Relaxed surfaces of K2Na2VMo3O12 (P4mm)

Miller indices refer to the conventional cell with roughly a = 3.9 Å, c = 15.7 Å. A slab's termination, or an adsorbate's site, needn't be the most stable one. Unless it was free, the lattice is the bulk crystal's, which may come from another functional.

A (001) slab (8 K, 12 Mo, 8 Na, 48 O and 4 V atoms, net moment 0.3 μB), relaxed in r2SCAN with the first 50 atoms held:
80
Lattice="3.8625 0 0 0 7.725 0 0 0 44.5914" pbc="T T F"
O 1.931 0 13.639
O 0 1.931 13.639
O 1.931 3.863 13.639
O 0 5.794 13.639
Mo 1.931 1.931 13.658
Mo 1.931 5.794 13.658
K 0 0 15.637
O 1.931 1.931 15.62
K 0 3.863 15.637
O 1.931 5.794 15.62
O 1.931 0 17.598
O 0 1.931 17.598
Mo 1.931 1.931 17.622
O 1.931 3.863 17.598
O 0 5.794 17.598
Mo 1.931 5.794 17.622
O 1.931 1.931 19.484
O 1.931 5.794 19.484
Na 0 0 19.752
Na 0 3.863 19.752
O 1.931 0 21.352
O 0 1.931 21.352
V 1.931 1.931 21.363
O 1.931 3.863 21.352
O 0 5.794 21.352
V 1.931 5.794 21.363
K 0 0 23.228
K 0 3.863 23.228
O 1.931 1.931 23.345
O 1.931 5.794 23.345
Mo 1.931 1.931 25.224
Mo 1.931 5.794 25.224
O 1.931 0 25.289
O 0 1.931 25.289
O 1.931 3.863 25.289
O 0 5.794 25.289
Na 0 0 27.144
Na 0 3.863 27.144
O 1.931 1.931 27.181
O 1.931 5.794 27.181
O 1.931 0 29.088
O 0 1.931 29.088
Mo 1.931 1.931 29.107
O 1.931 3.863 29.088
O 0 5.794 29.088
Mo 1.931 5.794 29.107
K 0 0 31.085
O 1.931 1.931 31.068
K 0 3.863 31.085
O 1.931 5.794 31.068
K 0 0 7.726
K 0 3.862 7.726
O 1.931 1.931 7.925
O 1.931 5.794 7.925
Mo 1.931 1.931 9.747
Mo 1.931 5.794 9.747
O 1.931 0 9.831
O 0 1.931 9.831
O 1.931 3.862 9.831
O 0 5.794 9.831
Na 0 0 11.698
O 1.931 1.931 11.729
Na 0 3.863 11.698
O 1.931 5.794 11.729
Mo 1.932 1.932 33.025
Mo 1.932 5.794 33.027
O 1.936 0.003 33.07
O 0.003 1.936 33.069
O 1.936 3.865 33.068
O 0.003 5.799 33.07
O 1.949 1.951 35.014
O 1.95 5.81 35.014
Na 3.77 3.773 35.145
Na 3.772 7.632 35.148
V 1.795 1.797 36.737
V 1.796 5.656 36.74
O 2.011 0.123 36.942
O 0.12 2.012 36.943
O 2.012 3.981 36.945
O 0.12 5.874 36.944

A (111) slab (16 K, 24 Mo, 16 Na, 96 O and 8 V atoms, net moment 2 μB), relaxed in r2SCAN with the first 54 atoms held:
160
Lattice="5.4624 0 0 0 31.3761 0 0 0 26.3234" pbc="T T F"
O 2.731 10.417 11.489
Na 0 10.681 11.536
O 0 26.105 11.489
Na 2.731 26.369 11.536
O 1.366 4.424 11.816
O 4.097 4.424 11.816
V 2.731 12.267 11.816
O 1.366 20.112 11.816
O 4.097 20.112 11.816
V 0 27.955 11.816
K 0 14.104 12.141
K 2.731 29.792 12.141
O 2.731 14.219 12.161
O 0 29.907 12.161
Mo 0 0.382 12.488
O 1.366 8.322 12.505
O 4.097 8.322 12.505
Mo 2.731 16.07 12.488
O 1.366 24.01 12.505
O 4.097 24.01 12.505
O 0 2.309 12.829
Na 2.731 2.272 12.823
Na 0 17.96 12.823
O 2.731 17.997 12.829
Mo 0 4.205 13.164
O 1.366 12.018 13.159
O 4.097 12.018 13.159
Mo 2.731 19.893 13.164
O 1.366 27.706 13.159
O 4.097 27.706 13.159
O 0 6.136 13.506
K 2.731 6.153 13.509
K 0 21.841 13.509
O 2.731 21.824 13.506
O 1.366 0.208 13.845
O 4.097 0.208 13.845
O 1.366 15.896 13.845
O 4.097 15.896 13.845
Mo 0 8.107 13.854
Mo 2.731 23.795 13.854
O 0 9.941 14.179
Na 2.731 10.206 14.225
O 2.731 25.629 14.179
Na 0 25.894 14.225
O 1.366 3.948 14.506
O 4.097 3.948 14.506
V 0 11.792 14.506
O 1.366 19.636 14.506
O 4.097 19.636 14.506
V 2.731 27.48 14.506
K 2.731 13.629 14.831
K 0 29.317 14.831
O 0 13.744 14.851
O 2.731 29.432 14.851
K 5.415 23.65 6.131
O 2.365 22.971 6.949
O 0.012 9.833 7.165
K 2.727 6.067 7.323
O 3.747 25.219 7.3
O 5.452 7.117 7.789
O 5.438 12.45 7.892
O 2.719 27.949 7.925
Mo 2.741 21.486 8.131
Mo 2.767 24.265 8.405
O 4.057 1.24 8.543
Mo 0.001 8.724 8.462
O 1.353 16.893 8.523
O 4.106 16.882 8.536
O 1.37 1.252 8.559
Na 5.171 26.582 8.891
Na 2.732 10.934 9.011
K 2.729 14.755 9.021
O 4.185 20.772 9.023
O 1.413 20.727 9.086
O 1.146 24.718 9.069
O 1.411 4.765 9.157
O 4.048 4.762 9.154
K 5.439 30.493 9.167
V 5.455 12.974 9.418
V 2.688 28.621 9.405
O 2.708 30.356 9.376
O 0.001 14.704 9.465
Mo 2.719 1.071 9.621
Na 5.45 2.907 9.639
O 1.41 8.958 9.588
O 4.059 8.974 9.59
Mo 0.005 16.76 9.592
O 3.828 24.471 9.88
Na 2.733 18.264 10.061
O 5.455 18.534 10.162
Mo 2.731 4.724 10.314
O 1.389 12.399 10.293
O 4.058 12.411 10.307
O 1.278 28.108 10.292
O 4.066 28.09 10.331
O 2.73 2.742 10.36
Mo 0.003 20.437 10.492
K 0 6.469 10.714
O 2.732 6.66 10.702
O 0.017 22.375 10.79
K 2.734 22.284 11.025
O 1.356 0.611 11.238
O 4.115 0.611 11.227
Mo 2.731 8.561 11.232
O 1.378 16.383 11.216
O 4.082 16.379 11.227
Mo 5.411 24.238 11.201
O 1.35 7.832 15.135
O 4.109 7.817 15.14
Mo 5.448 15.594 15.131
O 4.098 23.569 15.143
Mo 2.713 31.259 15.149
Na 0.056 1.847 15.16
O 1.39 23.536 15.153
O 0.194 17.432 15.545
Na 2.76 17.832 15.474
O 2.802 1.771 15.574
Mo 2.736 3.693 15.827
O 4.061 27.282 15.95
O 1.318 11.62 15.962
O 4.128 11.681 16.012
Mo 0.029 19.363 16.018
O 1.393 27.338 15.982
O 2.719 5.608 16.233
O 5.415 21.324 16.186
K 0.012 5.67 16.362
K 2.756 21.268 16.465
O 1.18 31.237 16.538
O 3.925 15.708 16.584
Mo 2.741 7.429 16.751
Na 5.454 9.075 16.807
O 2.765 9.452 16.771
Mo 5.459 23.123 16.754
Na 2.71 24.751 16.821
V 2.715 11.148 16.883
O 1.182 15.053 16.869
O 0.047 25.171 16.946
V 5.453 26.875 16.897
O 3.927 30.881 16.991
O 4.184 18.952 17.122
O 1.347 19.254 17.167
O 4.107 3.473 17.346
O 1.442 3.317 17.355
O 1.381 7.434 17.814
O 4.086 7.396 17.828
Mo 2.632 15.539 17.842
O 1.34 23.042 17.827
O 4.11 23.112 17.823
Na 2.693 1.316 17.9
Mo 5.448 31.339 17.927
K 2.662 28.631 18.133
K 5.413 12.871 18.197
Mo 5.425 2.707 18.271
O 5.403 27.64 18.348
O 2.646 11.691 18.417
O 2.267 16.988 18.733
Na 0.248 18.088 18.726
O 3.116 14.332 18.964
O 0.843 30.447 19.119
O 4.613 1.242 19.167

A (101) slab (12 K, 18 Mo, 12 Na, 72 O and 6 V atoms), relaxed in r2SCAN with the first 50 atoms held:
120
Lattice="3.8625 0 0 0 31.848 0 0 0 27.281" pbc="T T F"
K 0 5.593 11.531
O 1.931 13.54 11.527
K 0 21.517 11.531
O 1.931 29.464 11.527
O 1.931 7.496 12.007
O 0 15.426 11.999
Mo 1.931 15.363 11.983
O 1.931 23.42 12.007
O 0 31.35 11.999
Mo 1.931 31.287 11.983
O 1.931 1.338 12.458
Na 0 9.586 12.529
O 1.931 17.262 12.458
Na 0 25.51 12.529
O 0 3.187 12.92
Mo 1.931 3.205 12.925
O 1.931 11.138 12.917
O 0 19.111 12.92
Mo 1.931 19.129 12.925
O 1.931 27.062 12.917
O 1.931 5.108 13.4
K 0 12.958 13.372
O 1.931 21.032 13.4
K 0 28.882 13.372
O 0 7.027 13.88
Mo 1.931 7.05 13.886
O 1.931 14.957 13.872
O 0 22.951 13.88
Mo 1.931 22.974 13.886
O 1.931 30.881 13.872
Na 0 0.833 14.322
O 1.931 8.857 14.338
Na 0 16.757 14.322
O 1.931 24.781 14.338
O 1.931 2.719 14.794
O 0 10.669 14.791
V 1.931 10.68 14.793
O 1.931 18.643 14.794
O 0 26.593 14.791
V 1.931 26.604 14.793
K 0 4.656 15.278
O 1.931 12.603 15.274
K 0 20.58 15.278
O 1.931 28.527 15.274
Mo 1.931 14.426 15.73
O 0 14.489 15.746
O 0 30.413 15.746
Mo 1.931 30.35 15.73
O 1.931 6.559 15.754
O 1.931 22.483 15.754
O 1.931 15.599 7.137
O 1.931 31.523 7.137
O 1.931 2.733 7.956
O 1.931 18.657 7.956
Mo 1.931 0.84 8.361
Mo 1.931 16.765 8.361
O 0 1.018 8.575
O 0 16.942 8.575
Na 0 10.544 9.005
Na 0 26.468 9.005
O 0 4.186 9.121
O 0 20.11 9.121
Mo 1.931 4.157 9.157
Mo 1.931 20.081 9.157
O 1.931 6.065 9.256
O 1.931 9.31 9.344
K 0 13.936 9.271
O 1.931 21.989 9.256
O 1.931 25.234 9.344
K 0 29.86 9.271
O 1.931 11.968 9.394
O 1.931 27.892 9.394
O 1.931 15.906 10.029
O 1.931 31.83 10.029
Mo 1.931 7.746 10.12
O 0 7.754 10.146
O 0 23.678 10.146
Mo 1.931 23.67 10.12
Na 0 1.718 10.909
O 1.931 3.578 10.881
Na 0 17.642 10.909
O 1.931 19.502 10.881
O 0 11.504 11.118
V 1.931 11.804 11.1
O 0 27.428 11.118
V 1.931 27.728 11.1
O 1.931 0.445 16.068
Na 0 8.295 16.135
O 1.931 16.369 16.068
Na 0 24.219 16.135
O 0 2.233 16.669
Mo 1.931 2.215 16.74
Mo 1.931 18.139 16.74
O 0 18.157 16.669
O 1.931 10.249 16.759
O 1.931 26.174 16.759
O 1.931 4.121 17.161
O 1.931 20.045 17.161
K 0 12.176 17.255
K 0 28.1 17.255
O 1.931 14.205 17.536
O 1.931 30.129 17.536
O 0 6.027 17.626
O 0 21.951 17.626
Mo 1.931 5.945 17.799
Na 0 15.821 17.834
Mo 1.931 21.869 17.799
Na 0 31.745 17.834
O 1.931 7.893 18.144
O 1.931 23.817 18.144
V 1.931 9.584 18.333
V 1.931 25.508 18.333
O 1.931 1.695 18.46
O 1.931 17.619 18.461
O 0 9.863 18.708
O 0 25.787 18.708
K 0 3.543 19.296
K 0 19.467 19.295
O 1.931 5.437 19.456
O 1.931 21.361 19.456
